Relaxed structures from a DFT study of these cases:
- a (111) superlattice of rock-salt MgO and BeO; 2 and 1 cation planes in turn, stress-free
- wurtzite BeO; stress-free

They can include metastable forms, forms that only their symmetry keeps from distorting, and reference structures, such as a clean host or a free molecule. Many lattices were held, and may come from another functional. Learned potentials proposed many of the starting structures, and made any amorphous part.

A crystal, started in the rock salt structure (4 Be, 8 Mg and 12 O atoms), relaxed in PBEsol with the lattice free:
24
Lattice="4.204 0.0933 -4.236 4.2174 -4.1749 0.108 -4.2114 -4.0624 -4.1483" pbc="T T T"
Mg -0.021 -3.927 -8.255
Mg 2.065 -6.041 -8.248
O 4.018 -3.951 -6.286
O 2.002 -6.103 -6.227
O -0.109 -4.065 -6.222
Mg -2.145 -4 -6.184
Mg -0.014 -6.061 -6.083
O 6.121 -6.124 -6.134
Mg 4.14 -5.946 -6.108
Mg 2.043 -3.941 -6.07
Be 2.542 -1.468 -4.962
O 4.079 -1.821 -4.571
O -2.208 -4.062 -4.163
O -0.102 -6.199 -4.05
O 4.025 -6.086 -4.114
O 1.91 -4.083 -4.07
O 6.203 -4.403 -3.967
Mg -0.071 -3.905 -4.044
Mg 2.05 -6.076 -3.898
Be 4.653 -4.8 -3.641
Be 2.548 -3.603 -2.79
O 4.086 -3.955 -2.399
O 1.992 -2.362 -1.903
Be 0.443 -2.759 -1.577

A crystal, started in the rock salt structure (BeMg2O3), relaxed in r2SCAN+rVV10 with the lattice free:
{"group": "Pc", "cell": {"a": 7.135, "b": 3.022, "c": 5.085, "beta": 91.47}, "sites": [["Be", "2a", 0.3179, 0.4557, 0.4225], ["Mg", "2a", 0.6511, 0.2311, 0.1357], ["Mg", "2a", 0.9916, 0.2498, 0.4857], ["O", "2a", 0.1906, 0.3649, 0.1619], ["O", "2a", 0.5107, 0.2704, 0.4659], ["O", "2a", 0.8422, 0.2392, 0.8174]]}

A crystal, started in the rock salt structure (BeMg2O3), relaxed in LDA with the lattice free:
{"group": "Pc", "cell": {"a": 7.082, "b": 2.991, "c": 5.052, "beta": 91.43}, "sites": [["Be", "2a", 0.3181, 0.466, 0.42], ["Mg", "2a", 0.652, 0.2332, 0.1377], ["Mg", "2a", 0.993, 0.2448, 0.4859], ["O", "2a", 0.1898, 0.3603, 0.1605], ["O", "2a", 0.5097, 0.2677, 0.4676], ["O", "2a", 0.8416, 0.2426, 0.8172]]}
